Relaxed structures from a DFT study of interstitial H at the threading edge (a-type) dislocation in GaN (P63mc)

They can include metastable forms and reference structures, such as a clean host or a free molecule. Learned potentials proposed many of the starting structures, and made any amorphous part.

The defect in the perfect supercell (Ga336HN336, charge +1), relaxed in r2SCAN:
673
Lattice="17.5099 -19.2996 0 20.6935 19.2996 0 0 0 10.3674" pbc="T T T"
Ga 17.51 -11.938 0
Ga 3.191 1.834 -0.001
Ga 35.012 1.834 0
Ga 17.51 -17.528 0.071
Ga 15.859 -14.67 0.074
Ga 19.16 -14.67 0.074
N 22.294 -14.702 1.948
N 14.32 -11.941 1.948
N 20.7 -11.941 1.948
N 9.549 -9.189 1.948
N 12.731 -9.187 1.949
N 22.289 -9.187 1.949
N 25.471 -9.189 1.948
N 7.959 -6.433 1.948
N 11.141 -6.432 1.948
N 14.326 -6.431 1.948
N 17.51 -6.432 1.949
N 20.695 -6.431 1.948
N 23.879 -6.431 1.948
N 27.062 -6.433 1.947
N 30.245 -6.434 1.947
N 6.368 -3.677 1.948
N 9.551 -3.676 1.948
N 12.734 -3.675 1.948
N 15.918 -3.675 1.948
N 19.102 -3.675 1.947
N 22.286 -3.675 1.947
N 25.469 -3.675 1.947
N 28.652 -3.676 1.947
N 31.836 -3.677 1.948
N 1.594 -0.927 1.948
N 7.96 -0.919 1.949
N 11.143 -0.919 1.948
N 14.327 -0.918 1.947
N 17.51 -0.918 1.947
N 20.694 -0.918 1.947
N 23.877 -0.918 1.947
N 27.06 -0.919 1.947
N 30.243 -0.919 1.948
N 36.61 -0.927 1.948
N 3.189 1.835 1.95
N 9.553 1.838 1.948
N 12.735 1.838 1.947
N 15.919 1.838 1.947
N 19.102 1.838 1.946
N 22.285 1.838 1.946
N 25.468 1.838 1.947
N 28.651 1.838 1.948
N 35.014 1.835 1.95
N 7.964 4.596 1.949
N 11.145 4.596 1.947
N 14.327 4.595 1.947
N 17.51 4.595 1.946
N 20.693 4.595 1.946
N 23.876 4.595 1.947
N 27.058 4.596 1.947
N 30.24 4.596 1.949
N 33.419 4.598 1.948
N 9.553 7.353 1.948
N 12.736 7.352 1.947
N 15.919 7.352 1.947
N 19.102 7.352 1.946
N 22.285 7.352 1.947
N 25.468 7.352 1.947
N 28.651 7.353 1.948
N 11.144 10.11 1.947
N 14.327 10.109 1.947
N 17.51 10.108 1.947
N 20.693 10.108 1.947
N 23.877 10.109 1.947
N 27.06 10.109 1.948
N 15.918 12.864 1.947
N 19.102 12.865 1.948
N 22.285 12.865 1.948
N 25.469 12.865 1.948
N 17.509 15.619 1.948
N 23.878 15.619 1.949
N 17.51 -17.472 2.014
N 15.908 -14.698 2.016
N 19.111 -14.699 2.015
N 11.14 -11.946 1.951
N 17.51 -11.941 1.95
N 23.88 -11.946 1.95
N 15.917 -9.188 1.951
N 19.103 -9.188 1.951
N 4.777 -0.921 1.951
N 33.427 -0.921 1.95
N 6.37 1.838 1.951
N 31.834 1.838 1.951
N 20.694 15.621 1.95
Ga 14.295 -15.634 2.592
Ga 17.51 -15.623 2.623
Ga 20.725 -15.633 2.591
Ga 12.726 -12.862 2.59
Ga 22.294 -12.861 2.59
Ga 15.911 -12.833 2.592
Ga 19.109 -12.833 2.592
Ga 11.138 -10.105 2.588
Ga 14.321 -10.097 2.589
Ga 17.51 -10.094 2.59
Ga 20.7 -10.097 2.588
Ga 23.882 -10.105 2.588
Ga 27.064 -10.108 2.587
Ga 9.55 -7.351 2.587
Ga 28.653 -7.352 2.586
Ga 12.732 -7.346 2.587
Ga 15.917 -7.344 2.588
Ga 19.103 -7.344 2.588
Ga 22.288 -7.346 2.587
Ga 25.471 -7.35 2.586
Ga 4.779 -4.6 2.587
Ga 7.961 -4.596 2.587
Ga 11.143 -4.593 2.587
Ga 14.327 -4.591 2.587
Ga 17.511 -4.59 2.587
Ga 20.694 -4.591 2.586
Ga 23.878 -4.592 2.586
Ga 27.06 -4.595 2.586
Ga 30.242 -4.597 2.586
Ga 3.191 -1.849 2.588
Ga 6.373 -1.842 2.588
Ga 9.554 -1.838 2.587
Ga 12.736 -1.837 2.586
Ga 15.919 -1.836 2.586
Ga 19.102 -1.835 2.586
Ga 22.285 -1.836 2.586
Ga 25.467 -1.837 2.586
Ga 28.649 -1.839 2.586
Ga 31.83 -1.843 2.587
Ga 35.013 -1.849 2.588
Ga 1.616 0.897 2.59
Ga 4.788 0.912 2.59
Ga 7.967 0.917 2.588
Ga 11.147 0.919 2.586
Ga 14.329 0.92 2.586
Ga 17.511 0.92 2.585
Ga 20.693 0.92 2.585
Ga 23.875 0.92 2.586
Ga 27.057 0.918 2.586
Ga 30.237 0.916 2.588
Ga 33.416 0.912 2.59
Ga 36.587 0.897 2.59
Ga 6.381 3.676 2.588
Ga 9.558 3.676 2.587
Ga 12.738 3.676 2.586
Ga 15.92 3.676 2.585
Ga 19.102 3.676 2.585
Ga 22.284 3.676 2.585
Ga 25.465 3.676 2.586
Ga 28.645 3.676 2.587
Ga 31.823 3.676 2.589
Ga 7.966 6.435 2.588
Ga 11.146 6.434 2.586
Ga 14.328 6.433 2.586
Ga 17.51 6.433 2.585
Ga 20.693 6.432 2.585
Ga 23.875 6.433 2.586
Ga 27.057 6.433 2.586
Ga 30.238 6.435 2.588
Ga 12.736 9.19 2.586
Ga 15.918 9.189 2.586
Ga 19.101 9.188 2.586
Ga 22.285 9.188 2.586
Ga 25.467 9.189 2.586
Ga 28.65 9.191 2.587
Ga 14.325 11.945 2.586
Ga 17.509 11.944 2.586
Ga 20.693 11.943 2.586
Ga 23.877 11.944 2.586
Ga 27.061 11.946 2.586
Ga 15.914 14.699 2.587
Ga 19.1 14.698 2.587
Ga 22.286 14.698 2.587
Ga 20.693 17.452 2.589
N 14.294 -15.635 4.538
N 20.726 -15.635 4.538
N 12.733 -12.866 4.545
N 22.287 -12.866 4.545
N 15.912 -12.832 4.538
N 19.108 -12.832 4.538
N 11.142 -10.108 4.541
N 14.323 -10.1 4.543
N 17.51 -10.103 4.545
N 20.697 -10.1 4.542
N 23.878 -10.107 4.541
N 27.061 -10.109 4.54
N 9.551 -7.352 4.54
N 25.469 -7.351 4.54
N 28.652 -7.352 4.539
N 12.733 -7.348 4.54
N 15.918 -7.348 4.541
N 19.102 -7.348 4.541
N 22.287 -7.348 4.54
N 4.778 -4.598 4.54
N 7.96 -4.596 4.54
N 11.143 -4.594 4.54
N 14.327 -4.593 4.54
N 17.51 -4.593 4.54
N 20.694 -4.593 4.539
N 23.877 -4.593 4.539
N 27.06 -4.595 4.539
N 30.243 -4.596 4.539
N 3.19 -1.846 4.542
N 6.37 -1.84 4.541
N 9.552 -1.838 4.54
N 12.735 -1.837 4.539
N 15.919 -1.837 4.539
N 19.102 -1.837 4.539
N 22.285 -1.837 4.539
N 25.468 -1.838 4.539
N 28.651 -1.839 4.54
N 31.833 -1.84 4.54
N 35.014 -1.846 4.542
N 1.619 0.897 4.537
N 4.781 0.916 4.544
N 7.962 0.918 4.541
N 11.145 0.919 4.539
N 14.327 0.919 4.539
N 17.51 0.92 4.538
N 20.693 0.919 4.538
N 23.876 0.919 4.539
N 27.059 0.919 4.539
N 30.241 0.918 4.541
N 33.422 0.916 4.544
N 36.585 0.897 4.537
N 6.377 3.675 4.542
N 9.555 3.676 4.54
N 12.736 3.676 4.539
N 15.919 3.676 4.538
N 19.102 3.676 4.538
N 22.285 3.676 4.538
N 25.467 3.676 4.539
N 28.648 3.676 4.54
N 31.826 3.675 4.542
N 7.961 6.434 4.541
N 11.144 6.433 4.539
N 14.327 6.433 4.539
N 17.51 6.433 4.538
N 20.693 6.433 4.538
N 23.877 6.433 4.539
N 27.06 6.433 4.54
N 30.242 6.433 4.541
N 12.735 9.19 4.539
N 15.918 9.19 4.539
N 19.102 9.19 4.539
N 22.285 9.19 4.539
N 25.469 9.19 4.539
N 28.652 9.19 4.54
N 14.325 11.946 4.539
N 17.509 11.946 4.539
N 20.694 11.946 4.539
N 23.877 11.947 4.54
N 27.062 11.946 4.54
N 15.915 14.701 4.54
N 19.101 14.703 4.541
N 22.286 14.703 4.541
N 20.694 17.46 4.545
N 17.51 -15.624 4.64
Ga 17.51 -17.559 5.104
Ga 15.834 -14.656 5.105
Ga 19.186 -14.655 5.105
Ga 22.314 -14.7 5.188
Ga 11.134 -11.943 5.18
Ga 14.309 -11.925 5.188
Ga 17.51 -11.928 5.19
Ga 20.711 -11.925 5.188
Ga 23.886 -11.942 5.18
Ga 9.547 -9.188 5.179
Ga 12.727 -9.181 5.18
Ga 15.916 -9.18 5.181
Ga 19.105 -9.179 5.181
Ga 22.293 -9.18 5.18
Ga 25.473 -9.187 5.179
Ga 7.958 -6.434 5.178
Ga 11.14 -6.429 5.179
Ga 14.325 -6.428 5.179
Ga 17.51 -6.427 5.179
Ga 20.696 -6.427 5.179
Ga 23.88 -6.429 5.178
Ga 27.062 -6.432 5.178
Ga 30.244 -6.435 5.178
Ga 6.37 -3.68 5.179
Ga 9.552 -3.676 5.178
Ga 12.735 -3.674 5.178
Ga 15.919 -3.672 5.178
Ga 19.102 -3.672 5.178
Ga 22.286 -3.673 5.178
Ga 25.469 -3.674 5.178
Ga 28.651 -3.677 5.178
Ga 31.833 -3.68 5.179
Ga 1.602 -0.945 5.187
Ga 4.783 -0.926 5.181
Ga 7.964 -0.921 5.179
Ga 11.145 -0.919 5.178
Ga 14.328 -0.917 5.178
Ga 17.511 -0.917 5.178
Ga 20.694 -0.917 5.177
Ga 23.876 -0.918 5.178
Ga 27.058 -0.919 5.178
Ga 30.239 -0.922 5.179
Ga 33.42 -0.927 5.181
Ga 36.601 -0.945 5.187
Ga 3.2 1.829 5.189
Ga 6.378 1.836 5.181
Ga 9.557 1.838 5.179
Ga 12.738 1.839 5.178
Ga 15.92 1.839 5.177
Ga 19.102 1.839 5.177
Ga 22.284 1.839 5.177
Ga 25.466 1.838 5.178
Ga 28.647 1.837 5.179
Ga 31.826 1.835 5.181
Ga 35.003 1.829 5.189
Ga 7.972 4.597 5.18
Ga 11.149 4.596 5.178
Ga 14.329 4.596 5.177
Ga 17.511 4.595 5.177
Ga 20.693 4.595 5.177
Ga 23.875 4.595 5.177
Ga 27.055 4.596 5.178
Ga 30.232 4.596 5.18
Ga 33.4 4.599 5.188
Ga 9.556 7.354 5.179
Ga 12.737 7.352 5.178
Ga 15.919 7.351 5.177
Ga 19.102 7.351 5.177
Ga 22.284 7.351 5.177
Ga 25.466 7.352 5.178
Ga 28.647 7.354 5.179
Ga 11.145 10.11 5.178
Ga 14.327 10.107 5.178
Ga 17.51 10.107 5.178
Ga 20.693 10.106 5.178
Ga 23.876 10.107 5.178
Ga 27.059 10.108 5.178
Ga 15.916 12.861 5.178
Ga 19.101 12.861 5.178
Ga 22.285 12.861 5.178
Ga 25.47 12.862 5.178
Ga 17.505 15.612 5.18
Ga 20.693 15.613 5.18
Ga 23.881 15.613 5.18
N 17.51 -17.504 7.09
Ga 17.51 -15.625 7.072
N 15.883 -14.684 7.091
N 19.138 -14.684 7.091
N 22.286 -14.705 7.14
N 11.141 -11.947 7.133
N 14.327 -11.947 7.141
N 17.51 -11.95 7.143
N 20.693 -11.947 7.141
N 23.878 -11.946 7.133
N 9.55 -9.19 7.132
N 12.733 -9.189 7.133
N 15.918 -9.189 7.134
N 19.102 -9.189 7.134
N 22.287 -9.189 7.133
N 25.47 -9.189 7.132
N 7.959 -6.433 7.132
N 11.142 -6.432 7.132
N 14.326 -6.432 7.132
N 17.51 -6.432 7.133
N 20.694 -6.432 7.132
N 23.878 -6.432 7.132
N 27.061 -6.433 7.131
N 30.245 -6.433 7.131
N 6.367 -3.676 7.132
N 9.551 -3.676 7.132
N 12.734 -3.675 7.131
N 15.918 -3.675 7.131
N 19.102 -3.675 7.131
N 22.286 -3.675 7.131
N 25.469 -3.675 7.131
N 28.653 -3.676 7.131
N 31.836 -3.677 7.132
N 1.593 -0.919 7.14
N 4.776 -0.919 7.134
N 7.959 -0.919 7.132
N 11.143 -0.919 7.131
N 14.327 -0.918 7.131
N 17.51 -0.918 7.13
N 20.694 -0.919 7.13
N 23.877 -0.919 7.131
N 27.061 -0.919 7.131
N 30.244 -0.919 7.132
N 33.428 -0.919 7.134
N 36.611 -0.919 7.14
N 3.181 1.84 7.142
N 6.368 1.838 7.134
N 9.552 1.838 7.132
N 12.735 1.838 7.131
N 15.918 1.838 7.13
N 19.102 1.838 7.13
N 22.285 1.838 7.13
N 25.468 1.838 7.131
N 28.652 1.838 7.132
N 31.836 1.838 7.134
N 35.022 1.839 7.142
N 7.961 4.596 7.133
N 11.144 4.596 7.131
N 14.327 4.595 7.13
N 17.51 4.595 7.13
N 20.693 4.595 7.13
N 23.876 4.595 7.13
N 27.059 4.596 7.131
N 30.242 4.596 7.133
N 33.428 4.595 7.141
N 9.552 7.353 7.132
N 12.735 7.352 7.131
N 15.918 7.352 7.13
N 19.102 7.352 7.13
N 22.285 7.352 7.13
N 25.468 7.352 7.131
N 28.652 7.353 7.132
N 11.143 10.11 7.131
N 14.327 10.109 7.131
N 17.51 10.109 7.131
N 20.693 10.109 7.131
N 23.877 10.109 7.131
N 27.06 10.109 7.131
N 15.918 12.865 7.131
N 19.102 12.865 7.132
N 22.285 12.865 7.132
N 25.469 12.865 7.132
N 17.51 15.621 7.133
N 20.694 15.622 7.133
N 23.877 15.621 7.133
Ga 14.314 -15.629 7.782
Ga 20.706 -15.629 7.782
Ga 12.727 -12.862 7.775
Ga 15.917 -12.853 7.782
Ga 19.103 -12.853 7.782
Ga 22.293 -12.862 7.775
Ga 11.139 -10.106 7.772
Ga 14.323 -10.1 7.774
Ga 17.51 -10.097 7.775
Ga 20.697 -10.099 7.774
Ga 23.881 -10.105 7.772
Ga 27.064 -10.108 7.77
Ga 9.55 -7.351 7.771
Ga 28.653 -7.352 7.77
Ga 12.733 -7.347 7.771
Ga 15.918 -7.345 7.772
Ga 19.103 -7.345 7.772
Ga 22.288 -7.347 7.771
Ga 25.471 -7.35 7.77
Ga 4.778 -4.599 7.771
Ga 7.961 -4.596 7.771
Ga 11.143 -4.593 7.77
Ga 14.327 -4.592 7.77
Ga 17.511 -4.591 7.77
Ga 20.694 -4.591 7.77
Ga 23.878 -4.593 7.77
Ga 27.06 -4.595 7.77
Ga 30.242 -4.597 7.77
Ga 3.19 -1.846 7.773
Ga 6.372 -1.841 7.771
Ga 9.554 -1.838 7.77
Ga 12.736 -1.837 7.77
Ga 15.919 -1.836 7.769
Ga 19.102 -1.836 7.769
Ga 22.285 -1.836 7.769
Ga 25.467 -1.837 7.769
Ga 28.649 -1.839 7.77
Ga 31.831 -1.842 7.771
Ga 35.013 -1.846 7.773
Ga 1.603 0.911 7.781
Ga 4.786 0.914 7.774
Ga 7.965 0.917 7.771
Ga 11.146 0.919 7.77
Ga 14.328 0.92 7.769
Ga 17.511 0.92 7.769
Ga 20.693 0.92 7.769
Ga 23.875 0.919 7.769
Ga 27.057 0.919 7.77
Ga 30.238 0.917 7.771
Ga 33.418 0.913 7.774
Ga 36.6 0.911 7.781
Ga 6.378 3.675 7.773
Ga 9.557 3.676 7.771
Ga 12.738 3.676 7.77
Ga 15.92 3.676 7.769
Ga 19.102 3.676 7.769
Ga 22.284 3.676 7.769
Ga 25.466 3.676 7.77
Ga 28.647 3.676 7.771
Ga 31.826 3.675 7.773
Ga 7.965 6.435 7.771
Ga 11.146 6.434 7.77
Ga 14.328 6.433 7.769
Ga 17.51 6.433 7.769
Ga 20.693 6.432 7.769
Ga 23.875 6.433 7.769
Ga 27.058 6.433 7.77
Ga 30.239 6.435 7.772
Ga 12.736 9.19 7.77
Ga 15.918 9.189 7.769
Ga 19.101 9.188 7.769
Ga 22.285 9.188 7.769
Ga 25.468 9.189 7.77
Ga 28.65 9.191 7.771
Ga 14.325 11.945 7.77
Ga 17.509 11.944 7.77
Ga 20.693 11.944 7.77
Ga 23.877 11.944 7.77
Ga 27.061 11.946 7.77
Ga 15.915 14.7 7.771
Ga 19.1 14.699 7.771
Ga 22.286 14.699 7.771
Ga 20.693 17.453 7.774
H 17.506 -15.615 8.992
N 14.33 -15.619 9.736
N 20.689 -15.619 9.736
N 12.732 -12.865 9.727
N 15.916 -12.871 9.736
N 19.104 -12.872 9.736
N 22.288 -12.865 9.727
N 11.142 -10.108 9.725
N 14.326 -10.105 9.726
N 17.51 -10.109 9.727
N 20.694 -10.105 9.726
N 23.878 -10.108 9.725
N 27.061 -10.109 9.723
N 9.551 -7.352 9.724
N 12.734 -7.35 9.724
N 15.919 -7.351 9.725
N 19.102 -7.351 9.725
N 25.469 -7.351 9.723
N 28.652 -7.352 9.723
N 22.286 -7.35 9.724
N 4.777 -4.596 9.724
N 7.96 -4.595 9.723
N 11.143 -4.594 9.723
N 14.327 -4.594 9.723
N 17.51 -4.594 9.723
N 20.693 -4.594 9.723
N 23.877 -4.594 9.723
N 27.06 -4.595 9.723
N 30.244 -4.595 9.723
N 3.187 -1.84 9.725
N 6.368 -1.838 9.725
N 9.552 -1.838 9.723
N 12.735 -1.837 9.723
N 15.918 -1.837 9.723
N 19.102 -1.837 9.723
N 22.285 -1.837 9.722
N 25.468 -1.838 9.723
N 28.652 -1.838 9.723
N 31.835 -1.838 9.724
N 35.016 -1.84 9.725
N 1.586 0.921 9.735
N 4.775 0.919 9.726
N 7.96 0.919 9.725
N 11.144 0.919 9.723
N 14.327 0.919 9.722
N 17.51 0.919 9.722
N 20.693 0.919 9.722
N 23.877 0.919 9.722
N 27.06 0.919 9.723
N 30.244 0.919 9.725
N 33.428 0.919 9.726
N 36.617 0.921 9.735
N 6.371 3.675 9.725
N 9.553 3.676 9.724
N 12.736 3.676 9.723
N 15.919 3.676 9.722
N 19.102 3.676 9.722
N 22.285 3.676 9.722
N 25.468 3.676 9.723
N 28.651 3.676 9.724
N 31.832 3.674 9.726
N 7.96 6.433 9.725
N 11.143 6.433 9.723
N 14.327 6.433 9.722
N 17.51 6.433 9.722
N 20.693 6.433 9.722
N 23.877 6.433 9.722
N 27.06 6.433 9.723
N 30.243 6.433 9.725
N 12.735 9.19 9.723
N 15.918 9.19 9.722
N 19.102 9.19 9.722
N 22.285 9.19 9.723
N 25.469 9.19 9.723
N 28.652 9.19 9.724
N 14.326 11.947 9.723
N 17.51 11.947 9.723
N 20.694 11.947 9.723
N 23.877 11.947 9.723
N 27.061 11.947 9.723
N 15.917 14.703 9.724
N 19.101 14.704 9.724
N 22.286 14.704 9.724
N 20.694 17.459 9.726
N 17.509 -15.622 10.001
Ga 22.303 -14.7 10.363
Ga 11.135 -11.943 10.365
Ga 14.314 -11.934 10.364
Ga 20.707 -11.933 10.363
Ga 23.885 -11.943 10.365
Ga 9.547 -9.188 10.363
Ga 12.729 -9.184 10.364
Ga 15.917 -9.183 10.365
Ga 19.104 -9.183 10.365
Ga 22.291 -9.183 10.363
Ga 25.473 -9.187 10.362
Ga 7.958 -6.433 10.362
Ga 11.141 -6.43 10.362
Ga 14.325 -6.429 10.363
Ga 17.51 -6.428 10.363
Ga 20.695 -6.428 10.363
Ga 23.88 -6.43 10.362
Ga 27.062 -6.432 10.362
Ga 30.244 -6.434 10.361
Ga 6.369 -3.679 10.363
Ga 9.552 -3.676 10.362
Ga 12.735 -3.674 10.362
Ga 15.919 -3.673 10.362
Ga 19.102 -3.673 10.362
Ga 22.286 -3.674 10.361
Ga 25.469 -3.675 10.361
Ga 28.651 -3.677 10.362
Ga 31.834 -3.679 10.362
Ga 1.597 -0.937 10.363
Ga 4.781 -0.923 10.365
Ga 7.963 -0.92 10.363
Ga 11.145 -0.919 10.362
Ga 14.328 -0.917 10.361
Ga 17.511 -0.917 10.361
Ga 20.694 -0.917 10.361
Ga 23.876 -0.918 10.361
Ga 27.058 -0.919 10.362
Ga 30.24 -0.921 10.363
Ga 33.422 -0.924 10.365
Ga 36.606 -0.937 10.363
Ga 6.374 1.836 10.365
Ga 9.556 1.838 10.362
Ga 12.737 1.839 10.361
Ga 15.919 1.839 10.361
Ga 19.102 1.839 10.361
Ga 22.284 1.839 10.361
Ga 25.466 1.838 10.361
Ga 28.648 1.838 10.362
Ga 31.829 1.836 10.365
Ga 7.968 4.597 10.363
Ga 11.147 4.596 10.362
Ga 14.329 4.595 10.361
Ga 17.511 4.595 10.361
Ga 20.693 4.595 10.361
Ga 23.875 4.595 10.361
Ga 27.056 4.595 10.362
Ga 30.236 4.596 10.363
Ga 33.41 4.599 10.364
Ga 9.556 7.354 10.362
Ga 12.737 7.352 10.361
Ga 15.919 7.351 10.361
Ga 19.102 7.351 10.361
Ga 22.284 7.351 10.361
Ga 25.466 7.352 10.361
Ga 28.648 7.353 10.362
Ga 11.145 10.11 10.362
Ga 14.327 10.108 10.361
Ga 17.51 10.107 10.361
Ga 20.693 10.107 10.361
Ga 23.876 10.107 10.361
Ga 27.059 10.109 10.362
Ga 15.917 12.863 10.362
Ga 19.101 12.861 10.362
Ga 22.285 12.862 10.362
Ga 25.469 12.863 10.362
Ga 17.507 15.616 10.363
Ga 20.693 15.614 10.364
Ga 23.88 15.616 10.363
